Relaxed structures from a DFT study of an O vacancy near the interface of SiO2 on Si(001) (model 2)

They can include metastable forms and reference structures, such as a clean host or a free molecule. Learned potentials proposed many of the starting structures, and made any amorphous part.

A periodic cell (H6O83Si167, charge +1, net moment 1 μB), relaxed in r2SCAN:
256
Lattice="12.1738 0 0 0 12.1738 0 0.0833 -0.0539 29.9199" pbc="T T T"
H 12.126 8.154 0.062
Si 9.061 6.926 0.194
Si 7.02 10.726 0.537
Si 4.122 5.235 0.642
O 7.847 7.902 0.679
Si 0.921 0.394 0.83
O 8.609 5.542 0.906
H 3.509 1.218 1.119
Si 10.064 2.991 1.098
O 3.877 6.782 1.063
Si 11.154 7.734 1.086
Si 4.897 1.74 1.209
Si 0.029 4.083 1.206
O 2.027 11.403 1.157
Si 10.897 11.627 1.274
Si 7.306 8.823 1.939
O 2.969 9.077 1.901
Si 6.133 0.033 2.21
Si 8.728 4.576 2.226
Si 1.122 2.321 2.307
Si 4.732 3.743 2.356
Si 3.534 7.627 2.415
Si 9.905 1.132 2.494
Si 12.044 6.047 2.461
Si 10.976 9.63 2.469
Si 2.497 10.543 2.464
Si 6.727 4.256 3.533
Si 5.578 7.983 3.523
Si 7.91 0.645 3.645
Si 9.014 9.17 3.635
Si 4.341 11.481 3.624
Si 2.952 2.993 3.677
Si 1.779 6.653 3.71
Si 10.261 5.443 3.823
Si 0.612 10.204 3.842
Si 11.632 1.801 3.885
Si 6.114 6.104 4.904
Si 3.661 1.149 4.983
Si 7.288 2.462 5
Si 4.918 9.695 5.026
Si 8.468 10.976 5.03
Si 2.379 4.817 5.058
Si 9.62 7.329 5.052
Si 0.024 12.088 5.142
Si 10.952 3.641 5.17
Si 1.205 8.407 5.175
Si 4.27 5.463 6.321
Si 1.874 0.553 6.427
Si 5.467 1.815 6.364
Si 9.088 3.022 6.439
Si 7.832 6.688 6.421
Si 11.474 7.874 6.448
Si 3.078 9.079 6.421
Si 6.682 10.346 6.425
Si 10.311 11.527 6.424
Si 0.597 4.258 6.495
Si 4.859 3.643 7.732
Si 6.065 -0.006 7.762
Si 9.709 1.181 7.781
Si 1.227 2.384 7.785
Si 8.477 4.859 7.783
Si 12.123 6.075 7.83
Si 3.656 7.251 7.76
Si 7.252 8.512 7.787
Si 10.91 9.71 7.801
Si 2.453 10.903 7.79
Si 7.891 0.574 9.136
Si 11.558 1.771 9.134
Si 3.04 3.028 9.132
Si 6.656 4.24 9.145
Si 1.802 6.707 9.139
Si 0.594 10.323 9.137
Si 4.259 11.557 9.146
Si 10.29 5.456 9.172
Si 5.429 7.904 9.156
Si 9.075 9.111 9.152
Si 3.632 1.191 10.513
Si 7.254 2.381 10.488
Si 10.919 3.593 10.48
Si 2.412 4.864 10.472
Si 6.07 6.087 10.5
Si 9.702 7.306 10.517
Si 1.196 8.521 10.53
Si 4.826 9.733 10.524
Si 8.488 10.934 10.521
Si 12.161 12.124 10.53
Si 9.084 2.96 11.831
Si 0.569 4.248 11.81
Si 4.228 5.481 11.839
Si 1.825 0.558 11.899
Si 5.445 1.786 11.894
Si 7.875 6.726 11.878
Si 11.517 7.94 11.882
Si 2.998 9.17 11.912
Si 6.649 10.357 11.871
Si 10.332 11.498 11.894
Si 8.472 4.819 13.117
Si 9.673 1.132 13.225
Si 1.215 2.435 13.159
Si 4.854 3.657 13.192
Si 12.096 6.068 13.156
Si 3.645 7.312 13.195
Si 7.317 8.59 13.251
Si 5.977 12.115 13.291
Si 10.953 9.72 13.354
Si 2.383 10.936 13.385
Si 1.751 6.718 14.446
Si 11.56 1.796 14.468
Si 3.035 3.038 14.536
Si 6.686 4.271 14.538
Si 10.241 5.435 14.488
Si 5.48 7.958 14.549
Si 7.825 0.504 14.605
Si 9.108 9.167 14.728
Si 0.559 10.356 14.819
Si 4.21 11.499 14.795
Si 7.311 2.426 15.833
Si 10.931 3.599 15.788
Si 2.482 4.949 15.771
Si 6.317 6.194 15.85
Si 9.367 7.115 15.9
Si 3.586 1.282 16.007
Si 1.123 8.35 16.026
Si 12.1 0.173 16.066
Si 4.839 9.572 16.156
Si 8.473 10.992 16.177
O 7.834 6.644 16.456
Si 9.251 2.636 17.138
Si 0.535 4.437 17.055
Si 4.179 6.017 17.074
Si 5.493 1.966 17.222
Si 11.442 7.283 17.172
Si 10.049 0.318 17.291
Si 3.196 8.218 17.328
Si 1.708 0.983 17.431
O 12.058 5.839 17.629
Si 6.759 9.953 17.557
O 5.178 3.294 18.097
O 5.994 0.848 18.279
H 2.107 11.999 18.267
O 8.925 3.494 18.52
O 11.303 8.05 18.586
Si 1.324 3.036 18.752
Si 4.194 4.393 18.761
O 3.028 8.518 18.935
Si 6.079 11.603 19.042
O 9.912 10.188 19.123
O 2.794 3.678 19.179
Si 7.262 8.402 19.39
Si 10.517 11.661 19.431
O 6.268 7.103 19.489
O 8.824 7.901 19.538
Si 10.242 8.69 19.596
O 4.618 11.271 19.661
O 12.102 11.634 19.834
Si 9.006 3.26 20.127
O 4.907 4.902 20.119
O 7.151 11.745 20.253
O 10.565 2.943 20.427
O 8.08 1.997 20.495
Si 2.971 8.292 20.543
H 6.958 9.22 20.587
O 2.405 -0.037 20.737
O 9.732 0.02 20.749
Si 5.422 6.331 20.662
Si 12.149 2.894 20.777
O 8.436 4.488 21.023
O 4.108 7.225 21.019
O 1.463 7.879 20.955
O 11.027 8.804 20.995
Si 3.713 11.21 20.993
Si 0.827 -0.02 21.098
Si 8.208 0.49 21.054
O 3.272 9.69 21.276
O 0.36 1.477 21.466
Si 12.222 7.998 21.741
O 0.223 4.01 21.921
O 6.407 5.961 21.901
O 11.638 6.506 21.86
Si 7.445 4.767 22.299
O 4.585 11.687 22.253
O 0.655 11.195 22.362
H 7.957 0.404 22.493
O 6.686 3.388 22.719
Si 12.041 5.292 22.83
O 0.223 8.756 23.166
O 8.295 5.22 23.605
Si 0.087 10.319 23.576
O 4.999 1.586 23.698
O 1.174 5.737 23.654
Si 4.628 0.023 23.779
O 10.726 10.777 23.809
O 10.879 5.118 23.922
Si 6.151 2.641 24.059
O 3.178 11.959 24.457
Si 9.485 4.745 24.605
O 5.737 11.426 24.651
O 7.327 1.833 24.842
O 9.549 3.136 24.76
O 8.22 10.621 24.766
O 5.598 6.361 24.916
O 6.319 8.887 24.928
O 0.982 10.576 24.907
O 5.509 3.756 25.023
O 3.236 5.207 25.001
Si 9.732 11.084 25.045
Si 1.646 5.375 25.143
O 9.658 0.517 25.289
Si 6.74 10.388 25.346
Si 8.82 1.891 25.473
Si 4.751 5.095 25.463
Si 2.423 11.011 25.518
O 0.981 3.947 25.577
Si 6.064 7.595 25.845
O 3.335 9.718 25.87
O 9.294 5.456 26.059
O 1.251 6.592 26.15
O 10.308 10.153 26.233
O 2.936 2.451 26.531
Si 1.396 2.892 26.742
O 7.416 7.223 26.653
O 0.476 1.533 26.811
O 4.89 7.901 26.916
O 2.197 11.752 26.937
O 6.688 10.516 26.982
O 8.734 2.217 27.052
O 4.758 5.141 27.083
H 3.642 2.644 27.156
Si 8.317 6.015 27.23
Si 3.749 8.98 27.261
Si 1.099 7.404 27.547
O 12.031 8.483 27.488
Si 11.144 9.855 27.57
Si 0.918 0.218 27.682
O 7.335 4.809 27.721
O 12.023 11.191 27.849
O 2.443 8.257 27.88
O 5.473 2.904 28.067
O 1.159 3.675 28.124
Si 5.802 4.501 28.121
O 5.513 0.276 28.262
O 4.423 10.03 28.313
Si 5.835 10.847 28.347
O 9.286 0.129 28.505
O 9.15 6.593 28.505
Si 8.869 1.695 28.556
O 0.93 6.261 28.705
O 10.026 9.765 28.772
Si 5.869 1.658 29.037
O 1.253 0.739 29.186
O 7.459 1.783 29.34
Si 1.321 4.773 29.273
O 9.879 2.622 29.414
O 5.504 5.118 29.582
Si 9.397 11.066 29.584
O 2.889 4.712 29.741

A periodic cell (H6O83Si167), relaxed in HSE06:
256
Lattice="12.1738 0 0 0 12.1738 0 0.0833 -0.0539 29.9199" pbc="T T T"
H 12.103 8.14 0.065
Si 9.046 6.931 0.213
Si 7.035 10.732 0.553
Si 4.122 5.247 0.656
O 7.833 7.905 0.691
Si 0.926 0.402 0.849
O 8.604 5.55 0.928
Si 10.057 3.003 1.116
O 3.898 6.791 1.079
Si 11.14 7.739 1.103
H 3.516 1.221 1.158
Si 4.905 1.744 1.235
Si 0.018 4.096 1.226
O 2.038 11.421 1.172
Si 10.908 11.633 1.296
O 2.98 9.089 1.902
Si 7.309 8.83 1.958
Si 6.146 0.039 2.224
Si 8.731 4.586 2.247
Si 1.123 2.336 2.312
Si 4.74 3.753 2.365
Si 3.541 7.642 2.425
Si 9.915 1.144 2.505
Si 12.039 6.06 2.479
Si 10.986 9.636 2.485
Si 2.508 10.552 2.472
Si 6.731 4.266 3.545
Si 5.58 8.001 3.526
Si 9.022 9.181 3.637
Si 4.349 11.488 3.627
Si 7.92 0.655 3.652
Si 2.955 3.005 3.68
Si 1.786 6.671 3.709
Si 10.262 5.455 3.837
Si 0.628 10.211 3.843
Si 11.639 1.812 3.891
Si 6.118 6.119 4.906
Si 3.669 1.16 4.979
Si 7.294 2.472 5.004
Si 4.928 9.71 5.034
Si 8.48 10.987 5.031
Si 2.379 4.832 5.055
Si 9.624 7.345 5.06
Si 0.036 12.099 5.138
Si 10.956 3.651 5.173
Si 1.212 8.419 5.181
Si 4.276 5.473 6.314
Si 1.883 0.56 6.422
Si 5.471 1.823 6.361
Si 9.095 3.029 6.439
Si 7.84 6.697 6.417
Si 11.486 7.883 6.443
Si 3.09 9.088 6.415
Si 6.692 10.355 6.42
Si 10.322 11.535 6.414
Si 0.604 4.268 6.492
Si 4.862 3.654 7.724
Si 6.077 0.005 7.752
Si 9.72 1.187 7.773
Si 1.233 2.393 7.775
Si 8.481 4.868 7.777
Si 12.124 6.085 7.824
Si 3.663 7.263 7.752
Si 7.261 8.524 7.781
Si 10.92 9.723 7.792
Si 2.465 10.916 7.78
Si 7.901 0.579 9.122
Si 11.567 1.775 9.123
Si 3.047 3.033 9.122
Si 6.665 4.245 9.135
Si 1.813 6.712 9.124
Si 5.443 7.91 9.141
Si 9.088 9.116 9.136
Si 0.603 10.33 9.121
Si 4.27 11.562 9.132
Si 10.3 5.46 9.162
Si 3.643 1.197 10.498
Si 7.262 2.384 10.474
Si 10.923 3.596 10.466
Si 2.417 4.872 10.458
Si 6.076 6.095 10.486
Si 9.708 7.315 10.501
Si 1.206 8.531 10.511
Si 4.838 9.743 10.503
Si 8.499 10.94 10.502
Si 12.172 12.13 10.516
Si 9.094 2.958 11.812
Si 0.578 4.25 11.789
Si 4.242 5.483 11.82
Si 6.66 10.362 11.848
Si 1.835 0.559 11.881
Si 5.455 1.787 11.875
Si 7.889 6.727 11.858
Si 11.528 7.942 11.861
Si 3.013 9.172 11.887
Si 10.339 11.5 11.875
Si 1.221 2.439 13.135
Si 8.478 4.818 13.092
Si 12.103 6.071 13.133
Si 9.678 1.133 13.207
Si 4.863 3.657 13.172
Si 3.653 7.319 13.168
Si 7.324 8.598 13.222
Si 10.964 9.725 13.332
Si 5.986 12.116 13.271
Si 2.396 10.937 13.36
Si 11.568 1.793 14.438
Si 1.765 6.718 14.415
Si 3.045 3.038 14.502
Si 6.702 4.267 14.509
Si 10.252 5.427 14.459
Si 5.492 7.958 14.518
Si 7.832 0.504 14.583
Si 9.113 9.169 14.696
Si 0.572 10.355 14.793
Si 4.216 11.497 14.771
Si 2.488 4.948 15.733
Si 7.315 2.424 15.814
Si 10.937 3.591 15.762
Si 6.328 6.195 15.81
Si 9.372 7.114 15.855
Si 12.116 0.177 16.033
Si 3.588 1.286 15.976
Si 1.131 8.347 15.995
Si 4.845 9.568 16.126
Si 8.481 10.991 16.146
O 7.844 6.647 16.418
Si 0.547 4.439 17.011
Si 4.193 6.018 17.024
Si 9.262 2.625 17.107
Si 11.444 7.277 17.128
Si 10.062 0.316 17.245
Si 5.489 1.971 17.189
Si 3.202 8.208 17.29
Si 1.713 1.003 17.401
Si 6.759 9.966 17.528
O 12.056 5.834 17.575
O 5.171 3.3 18.061
O 5.97 0.854 18.257
H 2.107 12.03 18.253
O 8.941 3.463 18.504
O 11.296 8.011 18.558
Si 1.334 3.062 18.716
Si 4.201 4.41 18.718
O 3.027 8.487 18.904
Si 6.078 11.615 19.014
O 2.798 3.709 19.146
O 9.982 10.189 19.067
Si 7.267 8.433 19.369
Si 10.546 11.671 19.383
O 6.285 7.127 19.481
O 8.827 7.943 19.533
Si 10.263 8.692 19.562
O 4.633 11.277 19.662
O 12.124 11.678 19.813
Si 9.026 3.256 20.109
O 4.92 4.919 20.074
O 7.162 11.761 20.212
O 10.586 2.961 20.414
O 8.111 1.998 20.51
Si 2.978 8.279 20.508
Si 5.436 6.338 20.632
H 6.953 9.255 20.561
O 2.418 -0.037 20.738
O 9.745 0.006 20.698
Si 12.171 2.931 20.749
O 1.476 7.862 20.941
Si 8.229 0.478 21.023
O 8.445 4.485 20.999
O 4.121 7.226 20.998
O 11.051 8.803 20.959
Si 3.718 11.202 20.981
Si 0.839 0.016 21.081
O 3.268 9.682 21.234
O 0.402 1.521 21.439
Si 0.064 8.012 21.723
O 0.224 4.044 21.901
O 6.416 5.953 21.872
O 11.64 6.533 21.889
Si 7.456 4.764 22.272
O 4.576 11.65 22.261
O 0.631 11.256 22.356
H 7.986 0.361 22.461
O 6.695 3.392 22.703
Si 12.04 5.304 22.835
O 0.246 8.8 23.127
O 8.306 5.214 23.581
Si 0.095 10.353 23.56
O 5.03 1.568 23.663
O 1.168 5.733 23.67
Si 4.647 0.011 23.774
O 10.732 10.781 23.821
O 10.878 5.117 23.924
Si 6.153 2.647 24.037
O 3.209 11.973 24.477
Si 9.48 4.755 24.604
O 5.76 11.418 24.639
O 7.328 1.865 24.844
O 9.55 3.15 24.781
O 8.231 10.607 24.788
O 5.595 6.362 24.916
O 6.326 8.883 24.945
O 1.002 10.602 24.88
O 5.473 3.757 24.977
O 3.225 5.231 25.019
Si 9.738 11.091 25.053
Si 1.637 5.387 25.163
O 9.644 0.525 25.274
Si 6.747 10.384 25.36
Si 8.818 1.901 25.48
Si 4.745 5.096 25.454
Si 2.428 11.031 25.521
O 0.978 3.963 25.608
Si 6.054 7.592 25.854
O 3.325 9.736 25.889
O 9.268 5.473 26.051
O 1.235 6.608 26.158
O 10.323 10.176 26.245
O 2.924 2.466 26.545
O 7.393 7.216 26.675
O 0.469 1.552 26.842
Si 1.39 2.908 26.771
O 4.867 7.899 26.905
O 2.186 11.776 26.931
O 6.679 10.525 26.99
O 8.739 2.205 27.061
O 4.772 5.124 27.069
H 3.631 2.63 27.174
Si 8.304 6.014 27.245
Si 3.743 8.986 27.27
O 12.03 8.499 27.5
Si 1.091 7.415 27.558
Si 11.146 9.872 27.587
Si 0.918 0.231 27.7
O 7.33 4.8 27.728
O 2.437 8.264 27.883
O 12.032 11.2 27.861
O 5.462 2.897 28.083
Si 5.797 4.491 28.125
O 1.167 3.689 28.15
O 5.5 0.269 28.286
O 4.434 10.018 28.324
Si 5.839 10.846 28.367
O 9.3 0.145 28.535
O 9.132 6.588 28.521
Si 8.867 1.703 28.572
O 0.923 6.271 28.709
O 10.03 9.786 28.781
Si 5.86 1.652 29.055
O 1.258 0.74 29.201
O 7.449 1.777 29.336
Si 1.312 4.79 29.299
O 9.856 2.645 29.43
O 5.486 5.119 29.574
Si 9.406 11.081 29.61
O 2.873 4.74 29.774
